Relaxed point defects in Mg10Zn13Cu2Te24 (Pm)

Each is one defect in a periodic cell, named by the atoms that it adds and removes. Nearby atoms may have rearranged, and its site needn't be the most stable one. Unless it was free, the lattice is the bulk crystal's, which may come from another functional.

One Zn vacancy (Cu4Mg20Te48Zn25, net moment 0.4 μB), relaxed in r2SCAN:
97
Lattice="-7.2212 0 -10.1995 -7.2212 -13.2241 -10.1995 -21.6555 0 0.0247" pbc="T T T"
Zn -27.951 -11.081 -16.707
Te -19.795 -10.95 -16.684
Zn -17.122 -11.011 -16.744
Te -30.623 -10.943 -16.72
Zn -24.317 -8.845 -15.574
Zn -13.486 -8.841 -15.587
Te -26.985 -8.92 -15.507
Te -16.15 -8.898 -15.466
Zn -31.609 -11.031 -14.26
Te -23.445 -11.038 -14.314
Te -12.623 -11.036 -14.335
Zn -31.691 -6.611 -14.265
Te -23.53 -6.611 -14.319
Zn -20.894 -6.611 -14.308
Te -12.678 -6.611 -14.331
Zn -20.788 -11.025 -14.229
Te -30.825 -8.813 -13.02
Te -20.011 -8.794 -13.034
Te -30.825 -4.41 -13.02
Te -20.011 -4.429 -13.034
Mg -28.04 -8.893 -12.918
Mg -17.243 -8.842 -12.916
Mg -17.243 -4.381 -12.916
Mg -28.04 -4.33 -12.918
Mg -24.446 -10.993 -11.703
Mg -13.572 -11.034 -11.696
Mg -13.542 -6.611 -11.657
Mg -24.446 -2.23 -11.703
Mg -13.572 -2.189 -11.696
Te -16.38 -11.124 -11.557
Te -27.148 -6.611 -11.581
Mg -24.384 -6.611 -11.646
Te -16.308 -6.611 -11.558
Te -16.38 -2.099 -11.557
Te -27.202 -11.122 -11.511
Te -27.202 -2.101 -11.511
Mg -9.904 -8.858 -10.352
Mg -20.736 -8.842 -10.359
Mg -20.736 -4.381 -10.359
Mg -9.904 -4.365 -10.352
Te -23.498 -8.83 -10.252
Te -12.681 -8.84 -10.258
Te -23.498 -4.393 -10.252
Te -12.681 -4.383 -10.258
Mg -17.966 0.001 -10.183
Te -19.702 -6.611 -9.085
Te -8.882 -6.611 -9.091
Te -19.784 -11.121 -9.032
Cu -27.949 -11.046 -9.016
Cu -17.125 -11.01 -8.977
Te -8.882 -11.023 -8.964
Zn -27.886 -6.611 -9.03
Zn -17.04 -6.611 -8.999
Cu -27.949 -2.177 -9.016
Cu -17.125 -2.213 -8.977
Te -8.882 -2.2 -8.964
Te -19.784 -2.102 -9.032
Te -27.059 -8.885 -7.853
Te -16.235 -8.876 -7.856
Te -27.059 -4.338 -7.853
Te -16.235 -4.347 -7.856
Zn -24.421 -8.808 -7.759
Zn -13.598 -8.822 -7.754
Zn -24.421 -4.415 -7.759
Zn -13.598 -4.401 -7.754
Te -27.189 0.001 -7.842
Mg -24.407 0.001 -7.777
Te -16.305 0.001 -7.789
Mg -13.521 0.001 -7.79
Te -12.714 -6.611 -6.564
Te -23.546 -6.611 -6.542
Mg -20.743 -6.611 -6.527
Mg -9.907 -6.611 -6.526
Te -23.401 -2.28 -6.521
Te -12.574 -2.273 -6.484
Zn -9.901 -2.212 -6.545
Zn -20.73 -2.142 -6.507
Zn -17.096 -4.378 -5.374
Zn -6.265 -4.382 -5.388
Zn -6.335 0.001 -5.373
Te -19.763 -4.303 -5.307
Te -8.929 -4.325 -5.267
Zn -17.201 0.001 -5.306
Te -9.029 0.001 -5.305
Te -19.863 0.001 -5.208
Zn -24.388 -2.192 -4.06
Te -16.224 -2.185 -4.115
Te -5.401 -2.187 -4.136
Zn -13.567 -2.198 -4.03
Zn -9.931 0.001 -2.874
Te -23.465 0.001 -2.841
Zn -20.801 0.001 -2.69
Te -12.657 0.001 -2.698
Te -16.229 0.001 -0.19
Te -5.352 0.001 -0.179
Mg -2.576 0.001 -0.166
Zn -13.66 0.001 -0.128
